Relaxed crystal structures

Zn3BeSe4 (P-43m), relaxed in B3LYP:
{"group": "P-43m", "cell": {"a": 5.636}, "sites": [["Zn", "3c", 0, 0.5, 0.5], ["Be", "1a", 0, 0, 0], ["Se", "4e", 0.2354, 0.2354, 0.2354]]}

Cu3TaSe4 (P-43m), relaxed in B3LYP:
{"group": "P-43m", "cell": {"a": 5.889}, "sites": [["Cu", "3d", 0.5, 0, 0], ["Ta", "1a", 0, 0, 0], ["Se", "4e", 0.2398, 0.2398, 0.2398]]}

CaGe3Se4 (R3m), relaxed in B3LYP:
{"group": "R3m", "cell": {"a": 8.143, "c": 11.183}, "sites": [["Ca", "3a", 0, 0, 0.015], ["Ge", "9b", 0.5021, 0.4979, 0.0587], ["Se", "9b", 0.4941, 0.5059, 0.5077], ["Se", "3a", 0, 0, 0.5079]]}

SrGe3Se4 (R3m), relaxed in B3LYP:
{"group": "R3m", "cell": {"a": 8.135, "c": 12.24}, "sites": [["Sr", "3a", 0, 0, 0.013], ["Ge", "9b", 0.5015, 0.4985, 0.0732], ["Se", "9b", 0.4944, 0.5056, 0.5079], ["Se", "3a", 0, 0, 0.5158]]}

CaGe3Se4 (P1), relaxed in B3LYP:
{"group": "P1", "cell": {"a": 4.443, "b": 7.268, "c": 7.318, "alpha": 85.22, "beta": 83.76, "gamma": 110.95}, "sites": [["Ca", "1a", 0.01, 0.997, 0.005], ["Ge", "1a", 0.36, 0.4823, 0.2907], ["Ge", "1a", 0.588, 0.9616, 0.5384], ["Ge", "1a", 0.8447, 0.4718, 0.7835], ["Se", "1a", 0.6352, 0.2619, 0.1075], ["Se", "1a", 0.8676, 0.7462, 0.3726], ["Se", "1a", 0.1244, 0.2393, 0.6304], ["Se", "1a", 0.3876, 0.7554, 0.865]]}

CaGe3Se4 (Pm), relaxed in B3LYP:
{"group": "Pm", "cell": {"a": 4.407, "b": 8.156, "c": 5.999, "beta": 96.58}, "sites": [["Ca", "1a", 0.015, 0, 0.993], ["Ge", "1b", 0.1177, 0.5, 0.9532], ["Ge", "2c", 0.6042, 0.2541, 0.451], ["Se", "1a", -0.0132, 0, 0.4872], ["Se", "1b", 0.0112, 0.5, 0.5055], ["Se", "2c", 0.5123, 0.2516, 0.0136]]}

CaGe3Se4 (R3m), relaxed in B3LYP:
{"group": "R3m", "cell": {"a": 8.446, "c": 10.925}, "sites": [["Ca", "3a", 0, 0, 0.995], ["Ge", "9b", 0.1412, 0.8588, 0.3105], ["Se", "9b", 0.8446, 0.1554, 0.1769], ["Se", "3a", 0, 0, 0.4603]]}

SrGe3Se4 (R3m), relaxed in B3LYP:
{"group": "R3m", "cell": {"a": 8.771, "c": 11.004}, "sites": [["Sr", "3a", 0, 0, 0], ["Ge", "9b", 0.1364, 0.8636, 0.3283], ["Se", "9b", 0.8504, 0.1496, 0.1964], ["Se", "3a", 0, 0, 0.4755]]}

CaGe3Se4 (R3), relaxed in B3LYP:
{"group": "R3", "cell": {"a": 8.636, "c": 10.362}, "sites": [["Ca", "3a", 0, 0, 0.995], ["Ge", "9b", 0.1839, 0.307, 0.3404], ["Se", "9b", 0.3308, 0.2083, 0.1652], ["Se", "3a", 0, 0, 0.4582]]}

SnGe3Se4 (R3), relaxed in B3LYP:
{"group": "R3", "cell": {"a": 8.833, "c": 10.69}, "sites": [["Sn", "3a", 0, 0, 0.982], ["Ge", "9b", 0.1834, 0.3102, 0.3428], ["Se", "9b", 0.3581, 0.2395, 0.1795], ["Se", "3a", 0, 0, 0.4421]]}

MgGe3Se4 (R3), relaxed in B3LYP:
{"group": "R3", "cell": {"a": 8.566, "c": 10.332}, "sites": [["Mg", "3a", 0, 0, 0.992], ["Ge", "9b", 0.1849, 0.3085, 0.4028], ["Se", "9b", 0.3425, 0.211, 0.2333], ["Se", "3a", 0, 0, 0.5223]]}

CaGe3Se4 (Cm), relaxed in B3LYP:
{"group": "Cm", "cell": {"a": 8.904, "b": 8.135, "c": 6.1, "beta": 91.47}, "sites": [["Ca", "2a", 0.015, 0, 0.985], ["Ge", "2a", 0.5648, 0, 0.0229], ["Ge", "4b", 0.3094, 0.246, 0.443], ["Se", "2a", 0.5065, 0, 0.4395], ["Se", "2a", -0.0038, 0, 0.4771], ["Se", "4b", 0.2596, 0.2613, 0.0222]]}

In3TaSe4 (I-43m), relaxed in B3LYP:
{"group": "I-43m", "cell": {"a": 8.186}, "sites": [["In", "6b", 0, 0.5, 0.5], ["Ta", "2a", 0, 0, 0], ["Se", "8c", 0.1702, 0.1702, 0.1702]]}

CaGe3Se4 (R3), relaxed in HSE06:
{"group": "R3", "cell": {"a": 8.371, "c": 10.105}, "sites": [["Ca", "3a", 0, 0, 0.995], ["Ge", "9b", 0.1819, 0.3097, 0.3389], ["Se", "9b", 0.3312, 0.202, 0.1643], ["Se", "3a", 0, 0, 0.4649]]}

CaGe3Se4 (Cc), relaxed in B3LYP:
{"group": "Cc", "cell": {"a": 8.751, "b": 8.503, "c": 12.087, "beta": 90.04}, "sites": [["Ca", "4a", 0.01, 0.0035, 0.9875], ["Ge", "4a", 0.4661, 0.0024, 0.0062], ["Ge", "4a", 0.2938, 0.7532, 0.2569], ["Ge", "4a", 0.2542, 0.2179, 0.258], ["Se", "4a", 0.4589, 0.002, 0.225], ["Se", "4a", 0.0112, 0.0416, 0.241], ["Se", "4a", 0.279, 0.2344, 0.9734], ["Se", "4a", 0.2725, 0.7749, 0.9741]]}

CaGe3Se4 (P1), relaxed in B3LYP:
{"group": "P1", "cell": {"a": 6.046, "b": 6.081, "c": 6.112, "alpha": 88.36, "beta": 91.33, "gamma": 89.33}, "sites": [["Ca", "1a", 0.985, 0.995, 0.02], ["Ge", "1a", 0.5204, 0.5295, 0.0521], ["Ge", "1a", 0.5316, 0.0243, 0.4771], ["Ge", "1a", 0.0261, 0.4552, 0.4725], ["Se", "1a", 0.4633, 0.4464, 0.4655], ["Se", "1a", 0.9642, 0.0328, 0.5116], ["Se", "1a", 0.9526, 0.494, 0.0536], ["Se", "1a", 0.493, 0.9596, 0.0569]]}
